Relaxed point defects in MgZn2Se3 (Cc)

Each is one defect in a periodic cell, named by the atoms that it adds and removes. Nearby atoms may have rearranged, and its site needn't be the most stable one. Unless it was free, the lattice is the bulk crystal's, which may come from another functional.

Br in place of one Se atom (BrMg8Se23Zn16, charge -1), relaxed in r2SCAN:
48
Lattice="-5.8589 6.1195 6.6437 -5.8589 -6.1195 6.6437 8.2437 6.1195 6.6473" pbc="T T T"
Mg -1.174 -1.02 3.299
Zn -1.202 3.033 3.303
Se -2.382 1.063 4.13
Se 1.09 3.041 4.266
Zn -5.712 -1.055 6.653
Mg -2.482 1.025 6.72
Zn -5.731 3.016 6.681
Zn 1.164 2.983 6.721
Zn 4.655 5.077 6.66
Se -3.435 -1.258 7.365
Se 6.978 4.957 7.408
Se -0.007 0.999 7.524
Se 3.5 3.076 7.487
Se -3.473 3.257 7.479
Se 0.121 4.979 7.548
Br -3.976 7.114 7.867
Zn -7.032 0.995 9.824
Mg -3.53 -1.063 9.864
Zn -3.53 3.027 9.879
Zn 3.528 3.087 9.947
Zn -0.004 1.008 9.983
Zn 3.549 7.109 9.959
Mg -0.013 5.054 10.05
Zn 0.017 9.22 10.051
Zn -3.636 7.114 10.345
Se -8.24 2.987 10.641
Se -8.139 -1.034 10.687
Se -4.728 1.046 10.732
Se -1.141 -1.011 10.845
Se 2.339 1.073 10.755
Se 2.423 5.089 10.821
Se -1.232 7.198 10.755
Se 2.345 9.08 10.842
Se -1.229 2.963 10.853
Se -4.664 5.015 10.922
Zn -7.558 -0.13 12.9
Zn -7.628 2.231 12.932
Mg -4.73 1.037 13.313
Mg 2.099 1.025 13.273
Zn -1.211 3.039 13.312
Mg -1.078 7.155 13.298
Zn -4.664 5.135 13.378
Se 1.344 7.096 14.04
Se -2.282 0.998 14.146
Se 1.105 3.178 14.131
Se -2.325 5.077 14.086
Se -5.741 3.179 14.269
Mg -2.329 5.054 16.629

Br in place of one Se atom (BrMg8Se23Zn16, atomic moments summing to 0.5 μB), relaxed in r2SCAN:
48
Lattice="-5.8589 6.1195 6.6437 -5.8589 -6.1195 6.6437 8.2437 6.1195 6.6473" pbc="T T T"
Mg -1.205 -1.054 3.322
Zn -1.221 3.048 3.348
Se -2.384 1.055 4.13
Se 1.083 3.02 4.252
Zn -5.756 -1.089 6.634
Mg -2.425 1.037 6.7
Zn -5.718 3.009 6.665
Zn 1.14 3.002 6.718
Zn 4.69 5.049 6.661
Se -3.422 -1.28 7.349
Se -3.441 3.265 7.437
Se 7.011 4.934 7.429
Se 0.024 0.979 7.525
Se 3.484 3.081 7.495
Se 0.092 5.063 7.486
Br -3.835 7.115 7.776
Zn -6.992 0.985 9.844
Zn -3.504 3.05 9.848
Mg -3.496 -1.098 9.894
Zn -0.006 1.008 9.983
Zn 3.515 3.074 9.95
Mg -0.002 5.062 10.016
Zn 3.549 7.109 9.963
Zn 0.017 9.2 10.03
Zn -3.618 7.093 10.391
Se -8.157 -0.994 10.718
Se -4.68 1.044 10.686
Se -8.252 2.927 10.704
Se -1.111 -1.029 10.84
Se 2.329 1.068 10.757
Se -1.215 2.972 10.832
Se 2.432 5.084 10.818
Se -1.223 7.19 10.759
Se 2.341 9.069 10.831
Se -4.673 5.001 10.897
Zn -7.753 -0.239 12.995
Zn -7.976 2.764 13.133
Mg -4.598 1.038 13.249
Mg 2.102 1.002 13.273
Zn -1.167 3.043 13.294
Mg -1.084 7.147 13.311
Zn -4.68 5.087 13.363
Se -2.21 0.991 14.147
Se -2.336 5.048 14.071
Se 1.362 7.089 14.059
Se -5.795 3.089 14.215
Se 1.138 3.157 14.163
Mg -2.354 5.052 16.614

Br in place of one Se atom (BrMg16Se47Zn32, charge +1), relaxed in r2SCAN:
96
Lattice="4.6665 0 -13.2892 -14.1026 0 -0.0036 -7.0513 12.2391 -0.0018" pbc="T T T"
Zn 1.125 3.026 -13.288
Zn -2.375 9.151 -13.285
Zn -5.894 11.226 -13.286
Se -0.044 5.034 -12.512
Br -7.091 5.052 -12.511
Se -3.574 11.145 -12.51
Se -10.624 11.156 -12.514
Se -7.035 0.994 -12.422
Se 0.045 1.005 -12.423
Se -10.643 3.117 -12.426
Se -3.56 3.141 -12.426
Se -3.482 7.116 -12.424
Se -10.561 7.157 -12.422
Se -14.171 9.266 -12.431
Se -7.131 9.263 -12.425
Zn -0.012 1.007 -9.956
Mg -0.034 5.071 -9.962
Zn -3.524 7.142 -9.954
Zn -14.12 9.21 -9.961
Zn -7.059 9.218 -9.953
Mg -10.597 11.184 -9.963
Mg -3.55 11.19 -9.96
Zn -7.054 1.001 -9.942
Zn -10.612 3.096 -9.943
Zn -3.537 3.075 -9.941
Mg -7.069 5.079 -9.856
Zn -10.608 7.127 -9.943
Se -4.734 1.08 -9.192
Se 2.315 1.087 -9.192
Se -8.269 7.209 -9.205
Se -1.206 7.208 -9.19
Se -8.282 2.978 -9.126
Se -1.227 2.973 -9.106
Se -11.719 5.109 -9.101
Se -4.644 5.109 -9.115
Se -11.807 9.096 -9.106
Se -4.751 9.094 -9.108
Se -15.233 11.227 -9.109
Se -8.181 11.225 -9.103
Mg -11.772 1.042 -6.644
Mg -4.715 1.043 -6.639
Zn -8.23 3.03 -6.638
Zn -1.188 3.027 -6.633
Zn -11.758 5.108 -6.631
Zn -4.707 5.107 -6.633
Mg -15.296 7.175 -6.644
Mg -8.24 7.175 -6.642
Zn -11.763 9.153 -6.634
Zn -4.71 9.15 -6.635
Zn -15.279 11.225 -6.64
Zn -8.232 11.225 -6.635
Se -9.426 5.035 -5.882
Se -2.379 5.036 -5.882
Se -5.906 11.15 -5.871
Se -12.957 11.154 -5.871
Se -9.348 1.014 -5.799
Se -2.297 1.009 -5.78
Se -12.972 3.139 -5.784
Se -5.919 3.139 -5.788
Se -12.876 7.131 -5.785
Se -5.823 7.129 -5.785
Se -16.5 9.264 -5.786
Se -9.45 9.257 -5.782
Zn -9.383 0.996 -3.347
Zn -2.359 1.004 -3.318
Zn -12.951 3.056 -3.329
Zn -5.871 3.087 -3.32
Mg -9.382 5.081 -3.342
Mg -2.377 5.069 -3.344
Zn -5.866 7.136 -3.32
Zn -12.924 7.162 -3.331
Zn -16.462 9.208 -3.322
Zn -9.399 9.21 -3.318
Mg -12.935 11.196 -3.328
Mg -5.884 11.175 -3.327
Se -0.028 1.068 -2.554
Se -7.072 1.089 -2.549
Se -10.614 2.987 -2.497
Se -3.558 2.977 -2.461
Se -14.035 5.11 -2.486
Se -6.981 5.108 -2.472
Se -10.601 7.188 -2.549
Se -3.542 7.202 -2.547
Se -14.144 9.105 -2.471
Se -7.09 9.09 -2.458
Se -17.568 11.233 -2.468
Se -10.52 11.219 -2.457
Zn -10.396 2.757 -0.109
Zn -14.398 5.122 -0.107
Mg -14.115 1.023 -0.026
Mg -7.024 1.03 -0.005
Zn -7.019 5.113 -0.025
Mg -17.658 7.179 -0.009
Mg -10.513 7.28 -0.032
Zn -14.102 9.168 -0.02
Zn -17.608 11.205 -0.008

Br in place of one Se atom (BrMg8Se23Zn16, charge -1), relaxed in HSE06:
48
Lattice="-5.8589 6.1195 6.6437 -5.8589 -6.1195 6.6437 8.2437 6.1195 6.6473" pbc="T T T"
Mg -1.206 -1.026 3.427
Se -2.403 1.185 3.936
Se 1.141 2.9 4.18
Zn -1.609 -1.823 6.092
Mg -2.145 0.757 6.445
Mg -5.717 -5.122 6.681
Zn -5.769 3.037 6.682
Zn 1.174 3.042 6.65
Zn -2.423 5.084 6.728
Zn 4.803 5.1 6.681
Se -3.43 2.92 7.434
Se -0.036 5.024 7.417
Se 3.496 3.16 7.472
Se 7.115 5.036 7.471
Se 0.169 1.027 7.56
Br -3.9 -1.01 7.715
Zn -3.488 7.046 9.844
Zn -7.012 -2.966 9.918
Zn -7.042 0.972 9.945
Zn 3.559 3.035 9.938
Zn -3.487 3.063 9.895
Mg 0.03 5.078 9.945
Zn 3.515 7.197 9.92
Zn 0.055 1.023 10.002
Zn 0.027 9.2 10.021
Mg -3.564 -1.056 10.231
Se -8.261 2.907 10.689
Se -1.17 7.181 10.747
Se -1.097 -1.005 10.846
Se -4.726 1.113 10.78
Se 2.375 1.053 10.773
Se -1.175 2.992 10.814
Se -4.578 5.06 10.826
Se 2.456 5.11 10.783
Se -8.128 -1.021 10.864
Se 2.346 9.136 10.859
Zn 2.051 5.119 13.18
Mg -4.724 1.035 13.314
Zn -1.167 2.995 13.28
Zn -4.622 5.077 13.327
Mg -1.182 7.194 13.277
Se -2.287 0.978 14.107
Se -9.195 1.08 14.097
Se 1.168 3.065 14.088
Se -2.271 5.04 14.073
Se 1.223 7.172 14.118
Se -5.774 3.104 14.239
Mg -2.27 5.072 16.613

In in place of one Zn atom (InMg8Se24Zn15, charge +1), loosely relaxed in HSE06:
48
Lattice="-5.8589 6.1195 6.6437 -5.8589 -6.1195 6.6437 8.2437 6.1195 6.6473" pbc="T T T"
Mg -1.12 -1.095 3.293
Se -2.41 0.975 4.137
Se 1.283 3.005 4.217
Mg -5.822 -5.119 6.604
Zn -5.817 -0.945 6.616
Zn 4.733 5.11 6.64
Mg -2.322 1.041 6.706
Zn 1.208 3.044 6.73
Zn -2.322 5.113 6.722
Se -3.519 -1.082 7.426
Se 7.059 5.047 7.415
Se 0.014 5.063 7.42
Se 0.092 1.013 7.503
Se -3.536 3.133 7.492
Se 3.537 3.139 7.493
Zn -6.98 1.097 9.939
Zn -3.441 7.092 9.949
Zn 3.486 7.144 9.936
In -7.021 -3.019 9.966
Mg -3.448 -0.979 9.956
Zn 0.036 1.024 9.971
Zn -3.49 3.103 9.964
Zn 3.564 3.105 9.957
Mg 0.03 5.092 9.962
Se -4.679 1.1 10.743
Se 2.366 1.11 10.73
Se -1.141 7.217 10.74
Se -1.066 -1.001 10.825
Se -8.233 3.003 10.827
Se -1.169 3.003 10.796
Se -4.6 5.118 10.825
Se 2.437 5.111 10.813
Se 2.354 9.127 10.812
Se -8.198 -0.884 10.859
Zn -1.207 3.038 13.246
Mg -4.659 1.065 13.282
Zn -8.162 3.048 13.295
Zn -4.652 5.109 13.291
Mg -1.133 7.175 13.275
Zn 2.392 9.167 13.278
Se 1.188 3.135 14.012
Se -9.296 1.035 14.14
Se -2.249 1.012 14.134
Se -5.854 3.142 14.138
Se -2.32 5.057 14.052
Se 1.274 7.153 14.135
Zn -5.825 3.105 16.603
Mg -2.365 5.101 16.578

In in place of one Zn atom (InMg8Se24Zn15, atomic moments summing to 0.7 μB), relaxed in HSE06:
48
Lattice="-5.8589 6.1195 6.6437 -5.8589 -6.1195 6.6437 8.2437 6.1195 6.6473" pbc="T T T"
Mg -1.152 -1.022 3.309
Se -2.396 1.037 4.128
Se 1.46 2.976 4.349
Zn 4.74 5.12 6.647
Mg -2.351 1.031 6.664
Zn -2.361 5.144 6.722
Zn 1.259 3.03 6.776
Se -0.005 5.039 7.418
Se 7.072 5.061 7.416
Se -3.554 -1.078 7.456
Se 0.068 1.01 7.495
Se -3.559 3.132 7.473
Se 3.586 3.144 7.552
In -6.889 -2.915 9.889
Zn -3.558 3.082 9.929
Zn 3.546 7.153 9.929
Mg -3.445 -1.016 9.993
Zn 0.032 1.029 9.96
Zn -7.031 1.055 9.982
Zn 3.615 3.112 10.004
Mg 0.056 5.043 9.955
Zn -3.395 7.096 10.022
Se -4.703 1.07 10.747
Se 2.365 1.11 10.688
Se -1.238 2.987 10.723
Se -1.041 -0.996 10.829
Se -4.612 5.116 10.821
Se 2.46 5.131 10.781
Se -1.072 7.167 10.758
Se 2.355 9.118 10.807
Se -8.286 -0.841 10.913
Se -8.19 3.034 10.858
Mg 2.421 1.02 13.215
Zn -1.224 3.033 13.167
Zn 2.39 5.148 13.234
Mg -4.682 1.042 13.288
Zn -8.19 3.053 13.324
Zn -4.669 5.108 13.286
Mg -1.13 7.168 13.293
Zn 2.37 9.159 13.278
Se 1.13 3.125 13.818
Se -2.335 5.041 14.032
Se -2.265 1.022 14.112
Se -5.867 3.134 14.149
Se -9.323 1.052 14.206
Se 1.274 7.138 14.16
Zn -5.82 3.089 16.616
Mg -2.369 5.097 16.566

In in place of one Zn atom (InMg8Se24Zn15, charge -1), relaxed in HSE06:
48
Lattice="-5.8589 6.1195 6.6437 -5.8589 -6.1195 6.6437 8.2437 6.1195 6.6473" pbc="T T T"
Mg -1.207 -0.875 3.33
Se -2.214 1.35 3.997
Se 1.583 2.835 4.483
Mg -2.335 1.073 6.51
Zn 4.724 5.103 6.641
Zn -2.345 -3.058 6.693
Zn 1.276 2.964 6.849
Zn -2.416 5.139 6.771
Se -3.53 -1.031 7.406
Se -0.029 4.985 7.434
Se 7.054 5.041 7.424
Se 0.03 0.964 7.516
Se -3.594 3.098 7.476
Se 3.613 3.124 7.611
In -6.489 -2.239 9.624
Zn -3.614 3.029 9.926
Mg -3.557 -1.124 9.979
Zn -7.079 1.034 10.035
Zn -0.024 1 9.976
Mg 0.133 4.993 9.966
Zn 3.713 7.213 9.953
Zn 0.022 9.182 9.993
Zn 3.642 3.107 10.058
Zn -3.358 7.018 10.082
Se 2.327 1.107 10.653
Se -1.281 2.982 10.682
Se -1.103 -1.029 10.822
Se -4.726 1.027 10.781
Se -4.649 5.065 10.821
Se 2.546 5.184 10.764
Se -1.015 7.096 10.769
Se 2.337 9.094 10.822
Se -8.159 3.098 10.873
Se -8.432 -0.767 11.009
Zn -1.269 2.991 13.124
Mg 2.424 0.977 13.188
Zn 2.372 5.086 13.225
Mg -4.709 0.994 13.318
Zn -4.693 5.084 13.284
Mg -1.146 7.148 13.302
Zn 2.331 9.125 13.297
Se 1.078 3.045 13.662
Se -2.357 5.012 14.024
Se -2.289 0.999 14.117
Se -5.878 3.103 14.169
Se 1.252 7.095 14.184
Se -9.341 1.07 14.262
Mg -2.419 5.079 16.565

Sn in place of one Zn atom (Mg8Se24SnZn15, charge +2), loosely relaxed in r2SCAN:
48
Lattice="-5.8589 6.1195 6.6437 -5.8589 -6.1195 6.6437 8.2437 6.1195 6.6473" pbc="T T T"
Mg -1.109 -1.143 3.282
Se -2.4 1.006 4.119
Se 1.219 2.981 4.205
Mg -5.826 -5.153 6.613
Zn -5.797 -0.917 6.616
Zn 4.722 5.102 6.638
Mg -2.322 1.045 6.74
Zn 1.188 3.026 6.781
Zn -2.322 5.088 6.764
Se -3.513 -1.108 7.403
Se 0.008 5.046 7.415
Se 7.045 5.023 7.412
Se 0.091 0.995 7.514
Se -3.553 3.132 7.504
Se 3.517 3.143 7.491
Mg -3.451 -0.975 9.933
Zn -6.946 1.115 9.919
Zn 3.547 3.1 9.945
Zn -3.445 7.042 9.93
Zn 3.437 7.151 9.935
Sn -7.028 -3.027 9.969
Zn 0.035 1.007 9.983
Zn -3.481 3.102 9.978
Mg 0.018 5.092 9.969
Se -4.674 1.097 10.74
Se 2.36 1.114 10.741
Se -1.165 7.227 10.731
Se -1.076 -1.009 10.83
Se -8.169 -0.925 10.847
Se -8.252 2.969 10.825
Se -1.167 2.986 10.811
Se -4.603 5.11 10.833
Se 2.44 5.106 10.823
Se 2.334 9.116 10.825
Zn -1.267 3.016 13.248
Mg -4.668 1.061 13.286
Zn -8.153 3.017 13.292
Zn -4.653 5.1 13.295
Mg -1.151 7.173 13.27
Zn 2.382 9.152 13.285
Se -2.324 5.043 14.049
Se -9.299 1.014 14.135
Se -2.253 0.995 14.15
Se -5.863 3.146 14.138
Se 1.172 3.14 14.067
Se 1.265 7.136 14.135
Zn -5.842 3.105 16.594
Mg -2.406 5.089 16.57

Sn in place of one Zn atom (Mg16Se48SnZn31), relaxed in r2SCAN:
96
Lattice="4.6665 0 -13.2892 -14.1026 0 -0.0036 -7.0513 12.2391 -0.0018" pbc="T T T"
Mg -2.409 1.059 -13.286
Zn -5.916 3.034 -13.279
Zn -2.388 5.119 -13.287
Mg -12.956 7.17 -13.289
Mg -5.938 7.153 -13.278
Zn -9.44 9.141 -13.267
Zn -12.949 11.235 -13.282
Se -10.68 3.057 -12.908
Se 0.016 1.01 -12.462
Se -7.14 5.017 -12.497
Se -0.056 5.033 -12.53
Se -3.573 11.148 -12.526
Se -10.62 11.157 -12.526
Se -7.016 1.01 -12.412
Se -3.6 3.157 -12.433
Se -10.545 7.106 -12.405
Se -3.512 7.139 -12.445
Se -14.162 9.265 -12.434
Se -7.116 9.262 -12.436
Sn -10.358 3.497 -10.135
Zn 0.046 1.073 -10.008
Zn -3.519 3.121 -9.966
Mg -0.159 5.145 -9.987
Zn -3.547 7.201 -9.984
Zn -7.066 9.209 -9.966
Zn -14.103 9.253 -9.962
Mg -10.487 11.218 -9.993
Mg -3.526 11.253 -9.984
Zn -6.905 0.93 -9.949
Mg -7.005 5.074 -9.936
Zn -10.635 7.225 -9.919
Se -4.598 1.07 -9.196
Se 2.39 1.206 -9.249
Se -8.276 7.195 -9.199
Se -1.254 7.296 -9.2
Se -1.206 2.994 -9.12
Se -4.595 5.155 -9.109
Se -11.786 9.226 -9.101
Se -4.752 9.159 -9.133
Se -15.223 11.252 -9.101
Se -8.093 11.267 -9.131
Se -7.868 2.903 -8.917
Se -11.999 5.444 -8.92
Mg -11.733 1.104 -6.69
Mg -4.704 1.083 -6.654
Zn -1.174 3.037 -6.652
Mg -15.265 7.2 -6.656
Zn -4.691 9.16 -6.667
Zn -8.194 11.243 -6.672
Zn -4.671 5.131 -6.641
Mg -8.235 7.177 -6.646
Zn -11.736 9.222 -6.633
Zn -15.271 11.24 -6.634
Zn -8.171 3.027 -6.511
Zn -11.797 5.184 -6.509
Se -9.43 5.045 -5.87
Se -2.339 5.059 -5.892
Se -12.948 11.211 -5.859
Se -5.858 11.19 -5.934
Se -9.345 1.019 -5.763
Se -2.28 1.014 -5.819
Se -12.966 3.157 -5.793
Se -5.81 7.151 -5.794
Se -16.49 9.275 -5.786
Se -9.417 9.288 -5.796
Se -5.857 3.176 -5.735
Se -12.874 7.241 -5.729
Zn -2.346 1.014 -3.359
Mg -5.849 11.176 -3.393
Zn -9.416 1.019 -3.302
Zn -12.917 3.097 -3.331
Zn -5.912 3.114 -3.303
Mg -9.423 5.098 -3.322
Mg -2.347 5.09 -3.346
Zn -5.867 7.139 -3.323
Zn -12.909 7.223 -3.297
Zn -16.451 9.217 -3.318
Zn -9.386 9.229 -3.32
Mg -12.94 11.23 -3.313
Se 0.004 1.057 -2.658
Se -3.593 2.988 -2.561
Se -7.089 1.108 -2.535
Se -10.612 3.001 -2.457
Se -7.012 5.137 -2.459
Se -14.009 5.16 -2.546
Se -10.583 7.234 -2.533
Se -3.54 7.212 -2.547
Se -7.071 9.114 -2.476
Se -17.567 11.229 -2.457
Se -10.517 11.242 -2.474
Se -14.147 9.148 -2.437
Mg -14.05 0.956 -0.13
Zn -3.619 3.02 -0.122
Zn -14.102 5.114 -0.104
Zn -7.043 9.145 -0.002
Zn -10.565 11.227 -0.011

Sn in place of one Zn atom (Mg16Se48SnZn31, charge +1, atomic moments summing to 0.7 μB), relaxed in r2SCAN:
96
Lattice="4.6665 0 -13.2892 -14.1026 0 -0.0036 -7.0513 12.2391 -0.0018" pbc="T T T"
Zn -5.906 3.032 -13.289
Zn -9.438 9.153 -13.29
Zn -12.953 11.224 -13.292
Se -10.664 3.126 -12.714
Se -7.112 5.03 -12.515
Se -0.051 5.038 -12.534
Se -10.632 11.152 -12.522
Se -3.585 11.159 -12.521
Se -7.022 1.015 -12.435
Se 0.025 1.002 -12.45
Se -3.595 3.145 -12.438
Se -10.558 7.124 -12.444
Se -3.499 7.131 -12.432
Se -14.178 9.267 -12.438
Se -7.123 9.255 -12.442
Zn -6.978 0.945 -9.988
Zn -0.104 0.998 -10.008
Sn -10.551 3.129 -10.007
Zn -3.537 3.096 -9.978
Mg -6.998 5.136 -9.981
Mg -0.133 5.101 -10.004
Zn -3.532 7.142 -9.973
Zn -10.572 7.226 -9.997
Zn -14.117 9.223 -9.982
Zn -7.07 9.206 -9.983
Mg -3.526 11.111 -9.988
Mg -10.585 11.186 -9.985
Se -4.686 1.079 -9.196
Se -8.271 7.2 -9.198
Se -1.22 7.243 -9.193
Se 2.234 0.952 -9.147
Se -1.222 2.977 -9.116
Se -4.616 5.117 -9.1
Se -11.813 9.13 -9.111
Se -4.772 9.077 -9.108
Se -15.232 11.242 -9.112
Se -8.183 11.21 -9.109
Se -8.027 2.977 -9.008
Se -11.839 5.296 -9.05
Mg -11.779 1.028 -6.572
Mg -4.713 1.037 -6.644
Zn -1.195 3.034 -6.64
Zn -11.78 5.129 -6.558
Zn -4.699 5.114 -6.633
Mg -15.302 7.181 -6.647
Mg -8.238 7.178 -6.642
Zn -4.704 9.141 -6.637
Zn -11.757 9.16 -6.638
Zn -15.275 11.222 -6.638
Zn -8.235 11.223 -6.641
Zn -8.206 3.032 -6.519
Se -9.438 5.043 -5.878
Se -2.371 5.039 -5.883
Se -5.912 11.132 -5.877
Se -12.957 11.155 -5.871
Se -9.35 1.008 -5.784
Se -2.293 1.012 -5.803
Se -12.977 3.141 -5.799
Se -5.891 3.139 -5.768
Se -5.824 7.128 -5.786
Se -12.886 7.159 -5.78
Se -16.5 9.269 -5.784
Se -9.449 9.26 -5.788
Zn -9.408 1.009 -3.31
Zn -2.351 1.006 -3.342
Zn -12.927 3.092 -3.322
Zn -5.899 3.09 -3.31
Mg -9.421 5.075 -3.318
Mg -2.364 5.085 -3.337
Zn -5.876 7.129 -3.318
Zn -12.916 7.165 -3.322
Zn -16.461 9.212 -3.314
Zn -9.405 9.211 -3.318
Mg -12.945 11.193 -3.322
Mg -5.884 11.163 -3.334
Se -7.082 1.086 -2.551
Se -0.015 1.074 -2.604
Se -10.599 7.208 -2.552
Se -3.549 7.205 -2.555
Se -10.621 2.979 -2.464
Se -3.575 2.979 -2.515
Se -14.037 5.129 -2.508
Se -7.002 5.11 -2.466
Se -14.15 9.103 -2.459
Se -7.096 9.089 -2.462
Se -17.577 11.231 -2.463
Se -10.521 11.233 -2.477
Mg -14.066 0.975 -0.082
Zn -3.628 3.023 -0.085
Zn -14.06 5.171 -0.069
Mg -7.074 1.045 -0.011
Zn -7.056 5.113 -0.009
Mg -17.645 7.181 -0.02
Mg -10.58 7.168 -0.01
Zn -7.054 9.149 -0.001
Zn -10.573 11.214 -0.024

Sn in place of one Zn atom (Mg8Se24SnZn15, charge +2), relaxed in HSE06:
48
Lattice="-5.8589 6.1195 6.6437 -5.8589 -6.1195 6.6437 8.2437 6.1195 6.6473" pbc="T T T"
Mg -1.106 -1.138 3.286
Se -2.397 1.004 4.125
Se 1.229 2.986 4.196
Mg -5.822 -5.161 6.612
Zn -5.795 -0.915 6.62
Zn 4.717 5.093 6.635
Mg -2.315 1.042 6.742
Zn 1.182 3.036 6.785
Zn -2.323 5.079 6.77
Se -3.509 -1.096 7.408
Se 7.037 5.033 7.421
Se 0.007 5.062 7.43
Se 0.092 0.996 7.513
Se -3.553 3.115 7.5
Se 3.516 3.128 7.486
Mg -3.45 -0.966 9.932
Zn -6.948 1.116 9.911
Zn 3.551 3.094 9.946
Zn -3.443 7.033 9.917
Zn 3.433 7.15 9.925
Sn -7.034 -3.028 9.971
Zn 0.029 1.009 9.983
Zn -3.479 3.094 9.976
Mg 0.02 5.098 9.976
Se -4.675 1.091 10.746
Se 2.36 1.106 10.745
Se -1.167 7.222 10.736
Se -1.086 -1.01 10.826
Se -8.178 -0.927 10.848
Se -8.245 2.976 10.822
Se -1.161 2.997 10.814
Se -4.606 5.103 10.833
Se 2.437 5.103 10.825
Se 2.338 9.121 10.824
Mg -4.665 1.058 13.285
Zn -8.147 3.029 13.289
Zn -1.272 3.027 13.251
Zn -4.657 5.095 13.298
Mg -1.15 7.17 13.267
Zn 2.378 9.162 13.285
Se -9.296 1.019 14.118
Se -2.256 0.992 14.138
Se -5.856 3.132 14.142
Se 1.181 3.127 14.065
Se -2.327 5.058 14.057
Se 1.258 7.143 14.126
Zn -5.842 3.102 16.601
Mg -2.404 5.09 16.571

Sn in place of one Zn atom (Mg8Se24SnZn15, charge +1, atomic moments summing to 0.7 μB), relaxed in HSE06:
48
Lattice="-5.8589 6.1195 6.6437 -5.8589 -6.1195 6.6437 8.2437 6.1195 6.6473" pbc="T T T"
Mg -1.125 -1.074 3.297
Se -2.419 0.995 4.142
Se 1.41 2.99 4.296
Zn 4.737 5.114 6.641
Mg -2.336 1.039 6.714
Zn 1.235 3.037 6.776
Zn -2.342 5.123 6.751
Se -3.536 -1.085 7.44
Se 0.005 5.05 7.416
Se 7.064 5.055 7.418
Se 0.081 1.01 7.498
Se -3.555 3.133 7.486
Se 3.563 3.144 7.521
Sn -6.953 -2.972 9.93
Zn 3.486 7.156 9.919
Mg -3.422 -0.98 9.97
Zn 0.037 1.029 9.965
Zn -6.995 1.092 9.952
Zn -3.525 3.092 9.95
Zn 3.594 3.11 9.974
Mg 0.045 5.066 9.956
Zn -3.4 7.072 9.98
Se -4.69 1.081 10.746
Se 2.368 1.117 10.708
Se -1.099 7.19 10.749
Se -1.041 -0.996 10.828
Se -8.212 3.018 10.845
Se -1.204 2.995 10.755
Se -4.605 5.118 10.825
Se 2.453 5.122 10.794
Se 2.351 9.123 10.818
Se -8.262 -0.845 10.896
Mg 2.427 0.994 13.224
Zn -1.245 3.035 13.195
Zn 2.42 5.178 13.238
Mg -4.675 1.056 13.285
Zn -8.169 3.047 13.312
Zn -4.661 5.107 13.29
Mg -1.135 7.173 13.281
Zn 2.374 9.162 13.284
Se 1.15 3.133 13.882
Se -2.327 5.051 14.04
Se -2.259 1.015 14.119
Se -5.861 3.141 14.144
Se 1.269 7.141 14.147
Se -9.312 1.044 14.173
Zn -5.823 3.096 16.607
Mg -2.397 5.1 16.562

Sn in place of one Zn atom (Mg8Se24SnZn15), relaxed in HSE06:
48
Lattice="-5.8589 6.1195 6.6437 -5.8589 -6.1195 6.6437 8.2437 6.1195 6.6473" pbc="T T T"
Mg -1.152 -0.922 3.306
Se -2.261 1.275 4.036
Se 1.546 2.902 4.408
Mg -2.342 1.062 6.595
Zn 4.736 5.105 6.644
Zn -2.342 -3.058 6.696
Zn 1.27 2.991 6.812
Zn -2.393 5.139 6.793
Se -3.558 -1.051 7.44
Se -0.018 5 7.424
Se 7.065 5.045 7.417
Se 0.051 0.978 7.493
Se -3.588 3.108 7.481
Se 3.599 3.13 7.574
Sn -6.752 -2.58 9.779
Zn -3.6 3.028 9.932
Zn 3.634 7.222 9.919
Mg -3.432 -1.067 9.997
Zn 0.003 1.024 9.956
Zn -7.082 1.078 10.029
Zn 3.635 3.122 10.022
Mg 0.112 5.009 9.96
Zn 0.035 9.174 9.979
Zn -3.358 7.032 10.059
Se 2.342 1.129 10.656
Se -1.268 2.983 10.691
Se -1.031 -1.017 10.83
Se -4.733 1.008 10.758
Se -4.621 5.076 10.826
Se 2.533 5.184 10.761
Se -1.033 7.115 10.771
Se 2.344 9.106 10.831
Se -8.173 3.112 10.872
Se -8.428 -0.744 11.006
Zn -1.26 3.005 13.129
Mg 2.439 0.971 13.179
Zn 2.374 5.115 13.207
Mg -4.701 1.009 13.301
Zn -4.68 5.081 13.289
Mg -1.139 7.148 13.304
Zn 2.339 9.121 13.307
Se 1.105 3.062 13.692
Se -2.344 5.015 14.028
Se -2.276 1.006 14.104
Se -9.336 1.067 14.248
Se -5.876 3.11 14.159
Se 1.255 7.091 14.195
Mg -2.439 5.093 16.557

Ge in place of one Mg atom (GeMg7Se24Zn16), relaxed in r2SCAN:
48
Lattice="-5.8589 6.1195 6.6437 -5.8589 -6.1195 6.6437 8.2437 6.1195 6.6473" pbc="T T T"
Mg -1.176 -1.056 3.331
Se -2.37 1.077 4.086
Se 1.148 2.971 4.168
Ge -5.798 -5.063 6.647
Zn -5.853 -1.02 6.645
Mg -2.373 1.038 6.628
Zn 1.198 2.993 6.64
Zn 4.674 5.097 6.62
Zn -2.255 5.07 6.661
Se -3.525 -1.11 7.408
Se 0.059 5.005 7.423
Se 6.972 4.966 7.436
Se 0.041 0.999 7.466
Se -3.544 3.145 7.49
Se 3.508 3.122 7.487
Zn -0.019 1.022 9.927
Zn -7.042 -3.028 9.99
Mg -3.512 -1.056 9.953
Zn -7.005 1.009 9.983
Zn -3.513 3.098 9.957
Zn 3.549 3.105 9.951
Mg 0.03 5.072 9.965
Zn -3.441 7.135 10.017
Zn 3.55 7.129 9.964
Se 2.328 1.08 10.611
Se -4.679 1.083 10.74
Se -8.136 -1.003 10.842
Se -1.097 -1.007 10.807
Se -8.24 2.97 10.825
Se -1.199 2.99 10.808
Se -4.611 5.119 10.816
Se 2.442 5.107 10.828
Se -1.117 7.207 10.778
Se 2.351 9.104 10.818
Mg -4.675 1.042 13.284
Zn -8.134 3.038 13.293
Zn -1.202 3.032 13.27
Zn -4.655 5.118 13.285
Mg -1.102 7.166 13.315
Zn 2.388 9.145 13.283
Se -2.335 5.05 14.05
Se -2.267 1.004 14.141
Se -5.832 3.152 14.149
Se -9.077 0.994 14.224
Se 1.076 3.216 14.175
Se 1.307 7.127 14.165
Zn -5.827 3.098 16.615
Mg -2.294 5.057 16.59
